Relaxed structures from a DFT study of As on Ga's site at the antiphase boundary on (110) in GaP (F-43m); after sliding sideways from the ideal structure

They can include metastable forms, forms that only their symmetry keeps from distorting, and reference structures, such as a clean host or a free molecule. Many lattices were held, and may come from another functional. Learned potentials proposed many of the starting structures, and made any amorphous part.

A periodic cell with the fault and a point defect at one site (1 As, 107 Ga and 108 P atoms), relaxed in r2SCAN:
216
Lattice="0 10.9329 0 -11.5961 0 0 0 0 34.8195" pbc="T T T"
P -7.731 4.309 0.942
P -3.865 4.309 0.942
P 0 4.309 0.938
P -7.73 9.776 0.942
P -3.866 9.776 0.941
P 0 9.776 0.942
Ga -9.663 2.944 0.957
Ga -5.798 2.944 0.959
Ga -1.933 2.944 0.958
Ga -9.663 8.411 0.959
Ga -5.798 8.41 0.958
Ga -1.933 8.411 0.959
Ga -7.73 0.209 2.863
Ga -3.866 0.209 2.863
Ga 0 0.208 2.864
P -9.663 1.574 2.901
P -5.798 1.575 2.904
P -1.933 1.574 2.902
Ga -7.731 5.676 2.862
Ga -3.865 5.676 2.862
Ga 0 5.677 2.855
P -9.663 7.042 2.903
P -5.798 7.041 2.902
P -1.932 7.042 2.903
Ga -9.663 2.957 4.834
Ga -5.798 2.959 4.838
Ga -1.932 2.957 4.834
P -7.731 4.317 4.784
P -3.864 4.317 4.784
P 0.001 4.316 4.773
Ga -9.662 8.422 4.839
Ga -5.797 8.422 4.836
Ga -1.933 8.422 4.839
P -7.73 9.781 4.783
P -3.865 9.781 4.784
P 0.001 9.78 4.785
Ga -7.728 0.086 6.792
Ga -3.867 0.086 6.793
Ga 0.001 0.084 6.795
P -9.662 1.5 6.75
P -5.797 1.505 6.756
P -1.932 1.5 6.751
Ga -7.73 5.55 6.797
Ga -3.865 5.55 6.797
Ga 0.001 5.552 6.779
P -9.662 6.969 6.759
P -5.797 6.968 6.755
P -1.932 6.969 6.759
Ga -11.595 3.995 8.608
Ga -7.73 4 8.639
Ga -3.863 4 8.639
Ga -11.595 9.477 8.644
Ga -7.726 9.474 8.637
Ga -3.868 9.474 8.637
P -9.662 2.581 8.676
P -5.797 2.583 8.685
P -1.931 2.581 8.676
P -9.66 8.06 8.682
P -5.797 8.051 8.679
P -1.934 8.061 8.682
Ga -9.658 1.131 10.596
Ga -5.796 1.128 10.605
Ga -1.935 1.131 10.596
P -11.595 5.257 10.597
Ga -9.657 6.604 10.595
Ga -5.796 6.588 10.589
Ga -1.936 6.604 10.595
P -7.731 5.236 10.651
P -3.862 5.236 10.651
P -11.594 10.704 10.663
P -7.729 10.699 10.656
P -3.864 10.699 10.656
P -9.657 2.516 12.532
P -5.796 2.516 12.542
P -1.936 2.516 12.532
Ga -11.595 3.901 12.503
P -5.796 7.96 12.527
P -1.926 7.967 12.55
Ga -7.728 3.882 12.573
Ga -3.865 3.882 12.573
P -9.667 7.968 12.55
Ga -11.594 9.343 12.586
Ga -7.721 9.326 12.568
Ga -3.872 9.326 12.568
P -11.595 5.299 14.448
Ga -9.617 1.097 14.459
Ga -1.977 1.097 14.459
Ga -5.797 1.152 14.488
P -7.722 5.255 14.502
P -3.872 5.255 14.502
Ga -9.624 6.647 14.536
Ga -5.797 6.633 14.497
Ga -1.97 6.648 14.536
P -11.595 10.71 14.506
P -7.696 10.678 14.495
P -3.898 10.678 14.495
As 0.001 3.17 15.422
P -9.596 2.474 16.436
P -5.798 2.527 16.434
P -1.999 2.475 16.436
P -5.797 7.989 16.447
Ga -11.595 9.346 16.432
Ga -7.709 3.948 16.459
Ga -3.887 3.948 16.459
P -9.661 7.987 16.476
P -1.933 7.987 16.476
Ga -7.732 9.351 16.45
Ga -3.861 9.351 16.45
P 0 5.167 18.208
Ga -9.685 1.161 18.444
Ga -5.797 1.172 18.39
Ga -1.91 1.161 18.444
P -7.748 5.291 18.381
P -3.848 5.291 18.381
Ga -9.762 6.58 18.417
Ga -5.798 6.63 18.396
Ga -1.834 6.58 18.417
P -7.735 10.745 18.358
P -3.86 10.745 18.358
P 0.001 10.716 18.366
Ga -0.001 3.994 20.213
P -5.798 2.538 20.328
P -9.686 2.564 20.341
P -1.911 2.563 20.341
Ga -7.734 3.898 20.284
Ga -3.862 3.898 20.284
P -9.662 8.002 20.33
P -5.799 8.014 20.325
P -1.935 8.002 20.33
Ga -7.739 9.37 20.289
Ga -3.858 9.37 20.289
Ga -0.001 9.356 20.306
P -7.734 5.263 22.204
P -3.864 5.263 22.204
P -0.001 5.261 22.207
P -7.735 10.735 22.205
P -3.863 10.735 22.205
P -0.001 10.734 22.212
Ga -9.668 1.164 22.263
Ga -5.799 1.155 22.264
Ga -1.93 1.164 22.263
Ga -9.671 6.623 22.264
Ga -5.799 6.619 22.258
Ga -1.927 6.623 22.264
P -9.665 2.61 24.183
P -5.799 2.609 24.179
P -1.934 2.61 24.183
Ga -7.732 4.027 24.215
Ga -3.867 4.027 24.215
Ga -0.002 4.028 24.215
P -9.664 8.074 24.182
P -5.8 8.074 24.175
P -1.935 8.074 24.182
Ga -7.733 9.492 24.214
Ga -3.866 9.492 24.214
Ga -0.001 9.49 24.219
Ga -7.732 0.101 26.06
Ga -3.868 0.101 26.06
Ga -0.002 0.101 26.062
P -9.665 1.518 26.103
P -5.8 1.519 26.102
P -1.935 1.518 26.103
Ga -7.733 5.57 26.061
Ga -3.867 5.569 26.061
Ga -0.002 5.567 26.062
P -9.666 6.986 26.105
P -5.8 6.987 26.1
P -1.935 6.986 26.105
Ga -9.666 2.969 28.018
Ga -5.8 2.97 28.018
Ga -1.935 2.969 28.019
Ga -9.666 8.436 28.02
Ga -5.8 8.436 28.017
Ga -1.935 8.436 28.02
P -7.733 4.329 28.072
P -3.868 4.329 28.072
P -0.002 4.328 28.073
P -7.733 9.795 28.072
P -3.868 9.795 28.072
P -0.002 9.795 28.074
Ga -7.733 0.218 29.992
Ga -3.868 0.218 29.992
Ga -0.002 0.218 29.994
P -9.665 1.584 29.954
P -5.8 1.584 29.954
P -1.935 1.584 29.954
Ga -7.733 5.684 29.993
Ga -3.868 5.684 29.993
Ga -0.002 5.684 29.993
P -9.666 7.05 29.955
P -5.8 7.05 29.953
P -1.935 7.05 29.955
Ga -9.665 2.949 31.896
Ga -5.8 2.949 31.897
Ga -1.934 2.949 31.896
P -7.732 4.314 31.915
P -3.867 4.314 31.915
P -0.002 4.313 31.914
Ga -9.665 8.415 31.897
Ga -5.8 8.415 31.896
Ga -1.934 8.415 31.897
P -7.732 9.78 31.914
P -3.867 9.78 31.914
P -0.002 9.78 31.915
Ga -7.731 0.213 33.837
Ga -3.866 0.213 33.837
Ga -0.001 0.213 33.838
P -9.664 1.58 33.837
P -5.799 1.58 33.838
P -1.934 1.58 33.837
Ga -7.731 5.68 33.837
Ga -3.866 5.68 33.837
Ga -0.001 5.68 33.835
P -9.664 7.047 33.839
P -5.799 7.046 33.837
P -1.933 7.047 33.839

A periodic cell with the fault and a point defect at one site (1 As, 107 Ga and 108 P atoms), relaxed in r2SCAN:
216
Lattice="0 10.9329 0 -11.5961 0 0 0 0 34.8195" pbc="T T T"
P -7.73 4.305 0.94
P -3.864 4.305 0.94
P 0.001 4.305 0.938
P -7.73 9.772 0.939
P -3.865 9.772 0.94
P 0.001 9.772 0.94
Ga -9.662 2.94 0.957
Ga -5.797 2.94 0.957
Ga -1.932 2.94 0.957
Ga -9.663 8.407 0.957
Ga -5.797 8.406 0.957
Ga -1.932 8.407 0.957
Ga -11.595 0.208 2.86
Ga -7.729 0.208 2.86
Ga -3.864 0.208 2.86
P -9.662 1.573 2.9
P -5.797 1.574 2.9
P -1.931 1.573 2.9
Ga -11.594 5.674 2.858
Ga -7.729 5.674 2.861
Ga -3.863 5.673 2.861
P -9.662 7.04 2.9
P -5.796 7.039 2.9
P -1.931 7.039 2.9
Ga -9.661 2.956 4.835
Ga -5.796 2.957 4.835
Ga -1.931 2.956 4.835
P -11.594 4.315 4.776
P -7.729 4.316 4.782
P -3.863 4.316 4.782
Ga -9.661 8.424 4.834
Ga -5.796 8.423 4.835
Ga -1.931 8.424 4.834
P -11.594 9.783 4.781
P -7.728 9.782 4.78
P -3.864 9.782 4.78
Ga -11.593 0.085 6.792
Ga -7.727 0.086 6.791
Ga -3.864 0.086 6.791
P -9.661 1.502 6.751
P -5.796 1.505 6.752
P -1.93 1.502 6.751
Ga -11.594 5.555 6.784
Ga -7.73 5.555 6.792
Ga -3.861 5.555 6.792
P -9.661 6.973 6.751
P -5.796 6.97 6.752
P -1.93 6.973 6.752
Ga -11.594 4.006 8.622
Ga -7.732 4.008 8.635
Ga -3.86 4.008 8.635
Ga -11.593 9.475 8.639
Ga -7.727 9.474 8.636
Ga -3.864 9.474 8.636
P -9.662 2.589 8.674
P -5.796 2.597 8.672
P -1.929 2.589 8.674
P -9.66 8.057 8.677
P -5.795 8.054 8.677
P -1.931 8.057 8.677
Ga -9.66 1.139 10.594
Ga -5.796 1.149 10.59
Ga -1.931 1.139 10.593
P -11.593 5.242 10.63
P -7.73 5.24 10.649
P -3.86 5.24 10.648
Ga -9.66 6.603 10.594
Ga -5.795 6.594 10.59
Ga -1.93 6.603 10.594
P -11.594 10.714 10.65
P -7.723 10.719 10.642
P -3.869 10.719 10.642
P -9.661 2.519 12.534
P -5.796 2.523 12.535
P -1.932 2.519 12.534
Ga -11.595 3.884 12.547
P -9.651 8.002 12.518
P -5.796 7.973 12.523
P -1.942 8.002 12.518
Ga -7.729 3.888 12.574
Ga -3.864 3.888 12.574
Ga -11.594 9.353 12.569
Ga -7.713 9.353 12.555
Ga -3.879 9.354 12.555
P -0.001 5.342 14.391
Ga -9.647 1.125 14.46
Ga -1.946 1.126 14.46
Ga -5.797 1.157 14.481
P -7.732 5.256 14.498
P -3.863 5.256 14.498
Ga -9.643 6.65 14.466
Ga -5.798 6.62 14.479
Ga -1.953 6.651 14.466
P -7.715 10.704 14.485
P -3.879 10.705 14.486
P 0.001 10.716 14.496
P -9.55 2.423 16.426
P -2.041 2.429 16.426
P -5.797 2.522 16.426
Ga -7.715 3.891 16.426
Ga -3.88 3.893 16.426
As 0.001 3.886 16.426
P -9.662 7.991 16.426
P -5.799 7.982 16.426
P -1.936 7.992 16.426
Ga -7.727 9.357 16.426
Ga -3.87 9.357 16.426
Ga -0.001 9.355 16.426
Ga -9.649 1.125 18.392
Ga -1.948 1.127 18.392
Ga -5.8 1.157 18.371
P -7.735 5.256 18.354
P -3.866 5.256 18.354
Ga -5.801 6.62 18.373
Ga -9.646 6.651 18.386
Ga -1.956 6.652 18.387
P -7.717 10.704 18.366
P -3.881 10.706 18.366
P -0.001 10.716 18.356
P -0.004 5.343 18.462
P -9.666 2.519 20.318
P -5.801 2.523 20.318
P -1.937 2.52 20.319
Ga -7.734 3.888 20.278
Ga -3.869 3.888 20.278
Ga -0.003 3.885 20.305
P -9.656 8.002 20.334
P -5.801 7.973 20.329
P -1.947 8.003 20.335
Ga -7.718 9.353 20.297
Ga -3.884 9.355 20.297
Ga -0.003 9.353 20.283
P -7.737 5.24 22.204
P -3.866 5.24 22.204
P -0.003 5.243 22.222
P -7.729 10.719 22.21
P -3.874 10.719 22.21
P -0.003 10.714 22.203
Ga -9.666 1.139 22.258
Ga -5.802 1.149 22.263
Ga -1.937 1.139 22.259
Ga -9.666 6.603 22.258
Ga -5.801 6.594 22.263
Ga -1.936 6.603 22.259
P -9.667 2.59 24.179
P -5.801 2.597 24.18
P -1.934 2.59 24.179
Ga -7.737 4.009 24.218
Ga -3.865 4.009 24.218
Ga -0.003 4.007 24.23
P -9.665 8.057 24.175
P -5.801 8.054 24.175
P -1.936 8.058 24.175
Ga -7.732 9.475 24.217
Ga -3.869 9.474 24.217
Ga -0.002 9.475 24.214
Ga -7.733 0.086 26.062
Ga -3.869 0.086 26.062
Ga -0.002 0.085 26.06
P -9.666 1.502 26.101
P -5.801 1.505 26.101
P -1.935 1.502 26.101
Ga -7.735 5.555 26.061
Ga -3.867 5.555 26.061
Ga -0.003 5.555 26.069
P -9.666 6.973 26.101
P -5.801 6.97 26.1
P -1.935 6.973 26.101
Ga -9.665 2.957 28.018
Ga -5.8 2.957 28.017
Ga -1.934 2.957 28.018
Ga -9.665 8.424 28.018
Ga -5.8 8.423 28.018
Ga -1.935 8.424 28.018
P -7.733 4.316 28.071
P -3.867 4.316 28.071
P -0.002 4.316 28.076
P -7.732 9.782 28.073
P -3.868 9.782 28.073
P -0.002 9.782 28.072
Ga -7.732 0.208 29.993
Ga -3.867 0.208 29.993
Ga -0.001 0.208 29.992
P -9.665 1.573 29.953
P -5.799 1.574 29.952
P -1.934 1.573 29.953
Ga -7.732 5.674 29.992
Ga -3.867 5.674 29.992
Ga -0.001 5.674 29.995
P -9.665 7.04 29.953
P -5.8 7.039 29.952
P -1.934 7.04 29.953
Ga -9.664 2.94 31.896
Ga -5.799 2.941 31.896
Ga -1.934 2.94 31.896
P -7.732 4.305 31.913
P -3.866 4.305 31.913
P -0.001 4.305 31.915
Ga -9.664 8.407 31.896
Ga -5.799 8.406 31.896
Ga -1.934 8.407 31.896
P -7.731 9.772 31.913
P -3.866 9.772 31.913
P -0.001 9.772 31.913
Ga -7.73 0.207 33.836
Ga -3.865 0.207 33.836
Ga 0 0.207 33.836
P -9.663 1.573 33.836
P -5.798 1.574 33.836
P -1.933 1.573 33.836
Ga -7.731 5.673 33.836
Ga -3.865 5.673 33.836
Ga 0 5.674 33.836
P -9.663 7.04 33.836
P -5.798 7.04 33.836
P -1.933 7.041 33.836
